Relaxed surfaces of Lu8TiY7O32 (P1)

Miller indices refer to the conventional cell with roughly a = 8.6 Å, b = 9.5 Å, c = 9.6 Å, alpha = 117.2°, beta = 96.0°, gamma = 113.6°. A slab's termination, or an adsorbate's site, needn't be the most stable one. Unless it was free, the lattice is the bulk crystal's, which may come from another functional.

A (1-11) slab (16 Lu, 64 O, 2 Ti and 14 Y atoms), relaxed in r2SCAN with the first 33 atoms held:
96
Lattice="9.878 0 0 -0.7302 9.8598 0 0 0 25.7765" pbc="T T F"
O 4.95 5.009 10.429
Y 6.661 7.202 11.421
Y 8.353 1.1 11.498
Y 2.152 2.284 11.492
Y 9.353 4.75 11.495
Y 3.15 5.968 11.481
Y 0.415 8.446 11.523
Y 4.033 9.757 11.505
Ti 5.689 3.616 11.607
O 2.613 0.178 12.05
O 6.157 1.679 11.981
O -0.023 2.644 12.026
O 7.081 4.954 11.99
O 0.965 6.321 12.029
O 4.549 7.608 12.024
O 8.137 8.822 12.027
O 3.776 3.746 12.069
O 2.143 2.378 13.736
O 5.723 3.566 13.708
O 8.336 1.065 13.789
O 9.308 4.808 13.782
O 3.097 5.977 13.78
O 6.73 7.206 13.791
O 0.415 8.439 13.793
O 4.073 9.72 13.783
Lu 2.576 0.194 14.292
Lu 6.22 1.448 14.258
Lu -0.032 2.641 14.276
Lu 3.588 3.88 14.288
Lu 7.18 5.105 14.257
Lu 0.928 6.354 14.284
Lu 4.56 7.585 14.257
Lu 8.203 8.827 14.354
O 7.242 7.844 7.588
O 5.268 0.43 7.723
O 8.892 1.633 7.722
O 6.242 4.073 7.685
O -0.015 5.292 7.717
O 0.931 8.992 7.683
O 2.668 2.854 7.792
O 3.592 6.537 7.762
Lu 3.151 0.746 8.19
Lu 6.761 2.015 8.239
Lu 0.519 3.223 8.224
Lu 7.698 5.703 8.193
Lu 1.457 6.901 8.204
Lu 5.093 8.151 8.206
Lu 8.698 9.394 8.183
Lu 4.214 4.492 8.378
O 6.003 6.511 9.356
O 7.552 0.185 9.517
O 1.276 1.374 9.529
O 8.449 3.871 9.544
O 2.213 5.106 9.547
O -0.411 7.55 9.526
O 3.198 8.789 9.545
O 4.971 2.604 9.768
O 3.972 1.608 10.135
O 2.296 7.789 10.149
O 0.352 0.406 10.155
O 7.489 2.95 10.194
O 1.346 4.103 10.188
O 8.594 6.547 10.16
O 5.887 9.124 10.185
O 0.888 1.022 15.425
O 4.395 2.087 15.634
O 7.98 3.327 15.635
O 1.733 4.59 15.604
O 5.363 5.78 15.631
O 2.714 8.269 15.566
O 6.284 9.504 15.603
O 9.016 7.003 15.75
O 3.521 1.071 16.244
O 7.071 2.325 16.227
O 4.445 4.8 16.248
O 8.048 6.003 16.194
O 1.783 7.315 16.2
O 0.785 3.671 16.253
O 5.459 8.487 16.283
O 8.921 9.439 16.429
Y 1.492 1.668 17.44
Ti -0.167 7.958 17.529
Y 7.907 0.475 17.563
Y 5.169 2.927 17.631
Y 8.803 4.262 17.589
Y 2.531 5.478 17.568
Y 6.212 6.616 17.608
Y 3.507 9.075 17.568
O 0.348 6.138 18.029
O 9.313 2.133 18.097
O 3.014 3.338 18.089
O 4.076 7.021 18.137
O 1.165 9.247 18.059
O 5.731 0.811 18.157
O 6.687 4.55 18.17
O 7.965 8.082 18.248

A (1-11) slab (16 Lu, 64 O, 2 Ti and 14 Y atoms, net moment 8 μB), relaxed in r2SCAN with the first 40 atoms held:
96
Lattice="9.878 0 0 -0.7302 9.8598 0 0 0 27.427" pbc="T T F"
Lu 6.22 1.448 11.747
Lu 7.18 5.105 11.746
Lu 4.56 7.585 11.746
Lu 2.576 0.194 11.781
Lu -0.032 2.641 11.765
Lu 3.588 3.88 11.777
Lu 0.928 6.354 11.773
Lu 8.203 8.827 11.843
O 0.876 1.013 12.912
O 4.393 2.093 13.066
O 7.986 3.324 13.066
O 1.735 4.582 13.055
O 5.345 5.776 13.055
O 2.669 8.256 13.057
O 6.299 9.499 13.051
O 9.029 7.01 13.277
O 3.525 1.099 13.708
O 7.091 2.335 13.69
O 0.81 3.665 13.732
O 4.44 4.815 13.708
O 8.043 6.01 13.671
O 1.713 7.344 13.719
O 5.438 8.507 13.715
O 9.022 9.408 13.976
Y 7.952 0.508 15.028
Y 1.585 1.742 14.968
Y 2.547 5.499 15.045
Y 6.224 6.683 15.039
Y 3.547 9.149 15.042
Y 5.217 2.985 15.07
Y 8.835 4.297 15.051
Ti -0.117 8.015 15.154
O 0.351 6.078 15.528
O 1.275 9.354 15.537
O 5.767 0.86 15.575
O 9.351 2.147 15.571
O 3.062 3.361 15.574
O 6.685 4.577 15.597
O 4.049 7.043 15.573
O 7.848 8.146 15.616
O 0.454 0.561 7.995
O 1.535 4.206 8.069
O 6.065 9.181 8.066
O 5.17 5.256 8.168
Y 8.357 0.735 8.869
Y 1.762 2.193 8.877
Y 3.058 5.606 8.926
Y 6.378 7.173 8.952
Y 4.213 9.764 9.025
O 6.169 1.958 9.073
Y 9.502 4.742 9.072
Y 0.424 8.61 9.059
Ti 5.671 3.766 9.26
O 2.81 0.186 9.381
O 0.949 6.506 9.371
O 3.825 3.586 9.55
O 7.288 4.944 9.477
O 4.281 7.604 9.478
O 9.582 2.66 9.55
O 8.208 8.508 9.554
O 2.065 2.372 11.107
O 8.26 0.947 11.159
O 5.747 3.598 11.217
O 3.063 5.886 11.192
O 6.605 7.178 11.215
O 4.169 9.757 11.21
O 9.388 4.84 11.273
O 0.454 8.513 11.262
O 7.856 0.661 17.225
O 1.826 1.669 17.198
O 2.45 5.673 17.228
O 6.368 6.689 17.248
O -0.069 7.871 17.186
O 8.712 4.272 17.321
O 3.387 9.22 17.322
O 5.264 2.836 17.399
Lu 5.778 0.714 17.753
Lu 6.525 4.62 17.815
Lu 0.405 5.687 17.821
Lu 1.224 9.484 17.777
Lu -0.161 2.181 17.872
Lu 3.108 3.709 17.872
Lu 4.352 7.129 17.907
Lu 7.717 8.585 17.959
O 0.096 0.181 18.749
O 1.104 3.802 18.674
O 4.615 5.136 18.675
O 5.682 8.743 18.74
O 8.549 6.626 19.348
O 2.104 7.749 19.402
O 7.654 2.604 19.598
O 7.839 5.627 19.711
O 3.549 1.838 19.762
O 1.382 6.799 19.824
O 6.775 1.797 19.913
O 2.887 0.829 19.977

A (10-1) slab (32 Lu, 128 O, 4 Ti and 28 Y atoms, net moment 9.9 μB), relaxed in r2SCAN with the first 72 atoms held:
192
Lattice="12.2031 0 0 -0.015 14.4827 0 0 0 28.6531" pbc="T T F"
O 0.171 3.599 12.172
O 6.265 3.589 12.164
O 6.258 7.237 12.169
O 0.156 10.83 12.164
O 6.265 10.841 12.172
O 0.149 14.478 12.169
O 8.746 1.823 12.317
O 12.194 7.2 12.344
O 2.637 9.064 12.317
O 6.085 14.441 12.344
O 2.682 1.796 12.507
O 2.648 5.403 12.539
O 8.754 5.427 12.515
O 8.776 9.037 12.507
O 8.742 12.644 12.539
O 2.645 12.669 12.515
Lu 4.909 1.76 12.762
Lu 10.975 1.795 12.765
Lu 4.866 5.429 12.797
Lu 10.989 5.426 12.777
Lu 4.866 9.036 12.765
Lu 11.003 9.001 12.762
Lu 4.88 12.667 12.777
Lu 10.96 12.67 12.797
Y 8.085 3.626 13.644
Y 1.911 7.225 13.599
Y 1.976 10.867 13.644
Y 8.005 14.467 13.599
Y 1.983 0.023 13.66
Y 1.988 3.561 13.691
Y 8.077 7.265 13.66
Y 8.082 10.803 13.691
O 10.367 0.034 13.932
O 10.354 3.555 13.93
O 4.258 7.276 13.932
O 4.245 10.797 13.93
O 4.25 3.618 13.963
O 10.297 7.197 13.991
O 10.344 10.86 13.963
O 4.188 14.438 13.991
O 0.534 1.813 14.236
O 6.628 9.054 14.236
O 6.665 1.84 14.292
O 0.58 5.347 14.327
O 6.669 5.446 14.297
O 0.556 9.082 14.292
O 6.675 12.588 14.327
O 0.559 12.688 14.297
O 5.87 1.799 15.525
O 5.852 5.401 15.521
O 11.955 5.4 15.537
O 11.964 9.041 15.525
O 5.846 12.641 15.537
O 11.946 12.642 15.521
O 12.178 1.854 15.582
O 6.068 9.095 15.582
O 2.25 7.204 15.848
O 8.344 14.446 15.848
O 2.294 0.218 15.891
O 8.356 3.648 15.858
O 8.388 7.46 15.891
O 2.247 10.889 15.858
O 2.192 3.369 15.985
O 8.286 10.611 15.985
Lu 4.467 3.575 16.133
Lu 10.595 3.6 16.127
Lu 10.596 7.233 16.126
Lu 4.486 10.842 16.127
Lu 10.561 10.816 16.133
Lu 4.486 14.474 16.126
Lu 10.664 0.011 16.174
Lu 4.555 7.252 16.174
O 11.484 12.718 7.986
O 5.933 1.814 8.536
O 12.096 9.044 8.605
O 0.468 12.79 8.611
O 0.327 1.803 8.798
O 6.42 9.027 8.775
O 0.326 5.432 8.855
O 6.322 5.445 8.86
O 6.377 12.667 8.858
O 9.205 7.148 9.246
O 3.082 3.679 9.28
O 9.156 10.916 9.292
O 3.1 14.387 9.265
O 9.144 3.372 9.365
Lu 11.46 3.564 9.412
O 3.048 10.603 9.384
Lu 5.347 10.738 9.426
Lu 5.221 0.001 9.51
Lu 11.37 0.131 9.461
O 9.041 0.318 9.487
Lu 5.189 3.616 9.531
Lu 11.323 7.186 9.504
Lu 5.298 7.351 9.461
O 2.959 7.547 9.474
Lu 11.252 10.858 9.528
Y 2.276 1.791 10.077
Y 8.396 9.019 10.093
Y 8.43 5.383 10.242
Y 2.277 5.457 10.236
Y 2.403 12.617 10.286
Y 8.434 12.709 10.29
Ti 8.791 1.888 10.388
Ti 2.676 9.103 10.384
O 4.655 1.786 10.623
O 10.722 5.335 10.646
O 4.642 5.514 10.623
O 10.748 9.035 10.613
O 4.661 12.58 10.623
O 10.736 12.754 10.629
O 10.689 1.85 10.674
O 4.582 9.074 10.68
O 7.056 3.484 10.904
O 0.909 3.615 10.913
O 7 7.222 10.907
O 0.936 10.775 10.893
O 7.006 10.859 10.911
O 0.883 14.415 10.894
O 6.929 0.007 11.094
O 0.824 7.257 11.096
Ti 1.801 1.808 16.946
Y 7.669 12.633 16.925
Y 7.742 1.794 17.003
Y 1.579 5.405 17.016
Y 7.705 5.448 16.979
Y 1.649 9.018 16.951
Ti 7.931 9.02 17.017
Y 1.592 12.661 17.052
O 3.842 1.79 17.234
O 3.855 5.379 17.243
O 9.97 5.447 17.246
O 3.919 9.05 17.222
O 9.944 12.625 17.158
O 9.99 1.795 17.283
O 9.931 9.031 17.277
O 3.841 12.687 17.286
O 0.188 3.531 17.546
O 6.404 7.335 17.522
O 0.287 0.041 17.626
O 6.266 3.61 17.573
O 0.164 7.232 17.582
O 6.261 10.773 17.555
O 6.267 14.481 17.573
O 0.164 10.856 17.654
O 5.521 7.225 18.696
O 1.902 1.903 18.779
O 5.551 3.631 18.842
O 11.614 3.612 18.776
O 11.638 7.233 18.842
O 7.942 9.093 18.826
O 5.53 10.865 18.766
O 11.509 14.384 18.758
O 5.513 14.48 18.818
O 11.564 10.936 18.89
O 7.917 12.645 19.042
O 7.93 5.396 19.133
O 1.963 8.965 19.083
O 7.929 1.785 19.203
O 1.81 5.442 19.16
O 1.719 12.637 19.266
Lu 10.01 12.61 19.371
Lu 4.206 1.842 19.523
Lu 4.082 5.395 19.537
Lu 10.202 5.454 19.532
Lu 10.303 1.783 19.635
Lu 4.223 9.001 19.585
Lu 4.105 12.684 19.622
Lu 10.342 9.061 19.69
Y 1.24 0.202 20.006
Y 7.273 7.32 20.213
Y 1.29 10.641 20.198
Y 1.15 3.574 20.296
Y 7.383 3.616 20.342
Y 7.213 10.835 20.341
Y 7.294 14.384 20.322
O 3.366 0.093 20.404
Y 1.219 7.285 20.366
O 3.358 3.57 20.464
O 9.543 3.626 20.508
O 3.441 7.206 20.507
O 9.445 7.279 20.455
O 3.434 10.813 20.473
O 9.437 10.855 20.494
O 9.519 14.381 20.472
O 0.013 1.772 20.833
O 6.085 1.787 20.895
O 12.123 5.419 20.876
O 6.042 5.455 20.854
O 6.09 9.038 20.853
O 12.181 9.048 20.946
O 5.983 12.634 20.886

A (010) slab (32 Lu, 128 O, 4 Ti and 28 Y atoms), relaxed in r2SCAN with the first 72 atoms held:
192
Lattice="12.2031 0 0 1.6098 13.3531 0 0 0 30.0612" pbc="T T F"
Ti 10.206 5.75 13.23
Ti 4.909 12.426 13.23
O 7.48 0.581 13.321
O 2.144 1.87 13.333
Lu 6.519 3.344 13.278
Lu 12.585 3.341 13.314
O 4.291 3.599 13.315
O 10.356 3.79 13.341
O 6.281 5.545 13.328
O 12.293 5.512 13.292
Y 4.027 5.812 13.32
O 2.183 7.258 13.321
O 9.05 8.547 13.333
Lu 1.222 10.021 13.278
Lu 7.288 10.018 13.314
O 11.198 10.276 13.315
O 5.059 10.466 13.341
O 6.997 12.189 13.292
O 13.188 12.222 13.328
Y 10.934 12.489 13.32
O 1.584 0.524 13.375
O 8.275 1.814 13.361
O 8.491 7.201 13.375
O 2.978 8.491 13.361
O 3.801 0.123 14.891
O 10.708 6.799 14.891
O 8.69 5.174 15.027
O 3.393 11.851 15.027
O 5.86 2.145 15.138
O 11.964 2.178 15.075
Y 3.598 2.417 15.081
Y 9.695 2.464 15.145
O 1.781 3.936 15.117
O 7.874 3.944 15.107
O 2.56 5.186 15.135
Lu 6.908 6.658 15.123
Lu 12.983 6.651 15.097
O 12.766 8.821 15.138
O 6.667 8.854 15.075
Y 4.398 9.141 15.145
Y 10.504 9.094 15.081
O 2.578 10.621 15.107
O 8.687 10.613 15.117
O 9.466 11.862 15.135
Lu 1.611 13.334 15.123
Lu 7.686 13.328 15.097
O 9.966 0.251 15.17
O 4.669 6.927 15.17
O 1.362 0.573 16.921
O 7.461 0.589 16.922
O 2.19 1.783 16.867
Lu 6.476 3.313 16.948
Lu 12.598 3.333 16.944
O 4.258 3.571 16.922
O 10.364 3.595 16.946
O 12.377 5.558 16.909
Y 10.098 5.795 16.894
O 8.268 7.249 16.921
O 2.165 7.266 16.922
O 9.097 8.46 16.867
Lu 7.302 10.01 16.944
Lu 13.382 9.99 16.948
O 11.164 10.248 16.922
O 5.067 10.271 16.946
O 7.08 12.234 16.909
Y 4.801 12.472 16.894
O 8.278 1.813 16.967
O 6.262 5.528 16.968
Y 3.976 5.774 17.01
O 2.982 8.49 16.967
O 13.168 12.205 16.968
Y 10.883 12.451 17.01
O 8.663 5.245 7.849
O 3.366 11.921 7.849
O 10.098 0.218 7.862
O 7.97 3.915 7.9
O 4.801 6.895 7.862
O 2.673 10.592 7.9
O 11.954 2.199 7.971
Y 9.752 2.366 7.958
O 6.658 8.875 7.971
Y 4.455 9.042 7.958
Lu 0.036 0.074 8.072
Lu 6.942 6.751 8.072
O 7.456 0.515 9.581
O 2.249 1.843 9.622
O 8.264 1.757 9.613
O 2.16 7.191 9.581
O 2.967 8.434 9.613
O 9.155 8.52 9.622
O 10.288 3.499 9.718
O 4.425 3.698 9.716
Y 4.063 5.833 9.672
O 4.992 10.176 9.718
O 11.331 10.375 9.716
Y 10.969 12.51 9.672
O 1.39 0.647 9.763
Lu 12.546 3.269 9.766
Lu 6.563 3.401 9.755
O 12.195 5.4 9.805
O 6.406 5.604 9.764
Y 10.027 5.702 9.822
O 8.297 7.324 9.763
Lu 7.25 9.946 9.766
Lu 1.266 10.078 9.755
O 6.899 12.077 9.805
O 13.312 12.28 9.764
Y 4.73 12.379 9.822
Y 3.633 2.485 11.418
Lu 0.799 6.628 11.408
Y 10.539 9.162 11.418
Lu 7.706 13.305 11.408
O 9.986 0.257 11.503
O 5.85 2.104 11.461
Y 9.6 2.469 11.538
O 7.711 3.757 11.502
O 1.788 3.925 11.531
O 2.569 5.175 11.506
O 4.69 6.934 11.503
O 12.756 8.781 11.461
Y 4.303 9.146 11.538
O 2.414 10.434 11.502
O 8.695 10.601 11.531
O 9.476 11.852 11.506
O 11.949 2.183 11.578
Lu 7.004 6.648 11.599
O 6.652 8.859 11.578
Lu 1.708 13.325 11.599
O 3.876 0.224 11.746
O 8.98 5.36 11.733
O 10.782 6.901 11.746
O 3.683 12.036 11.733
Lu 6.157 0.006 18.653
O 3.874 0.235 18.736
O 5.805 2.202 18.749
Y 3.493 2.447 18.703
O 1.632 3.804 18.693
Lu 0.86 6.682 18.653
O 10.781 6.912 18.736
O 12.711 8.878 18.749
Y 10.4 9.124 18.703
O 8.539 10.48 18.693
O 11.983 2.146 18.77
O 7.887 3.906 18.842
O 8.668 5.162 18.838
Lu 6.909 6.673 18.85
O 6.687 8.823 18.77
O 2.59 10.582 18.842
O 3.371 11.839 18.838
Lu 1.612 13.349 18.85
O 10.007 0.271 18.895
Y 9.745 2.482 18.92
O 4.711 6.947 18.895
Y 4.448 9.159 18.92
O 2.845 5.468 19
O 9.752 12.145 19
O 7.61 1.294 20.261
O 2.313 7.971 20.26
Ti 4.065 5.714 20.382
Ti 10.971 12.39 20.382
Lu 6.361 3.383 20.476
Lu 0.537 3.474 20.483
O 4.186 3.66 20.491
O 5.942 5.504 20.544
O 12.552 5.675 20.492
Lu 13.268 10.059 20.476
Lu 7.443 10.15 20.483
O 11.093 10.337 20.491
O 12.849 12.181 20.544
O 7.255 12.351 20.492
O 1.441 0.52 20.633
O 10.577 3.704 20.581
Y 10.252 5.867 20.625
O 8.347 7.197 20.633
O 5.28 10.381 20.581
Y 4.955 12.543 20.625
O 2.17 1.807 20.678
O 9.076 8.484 20.678
O 8.619 0.752 21.215
O 3.322 7.429 21.215
Lu 6.402 0.272 21.995
Lu 1.106 6.949 21.995
O 2.694 5.289 22.088
O 9.6 11.965 22.089
O 4.186 0.353 22.329
O 5.941 2.393 22.286
Y 3.739 2.456 22.289
O 1.997 3.987 22.273
O 11.092 7.03 22.329
Y 10.645 9.132 22.29
O 12.848 9.069 22.286
O 8.903 10.663 22.274
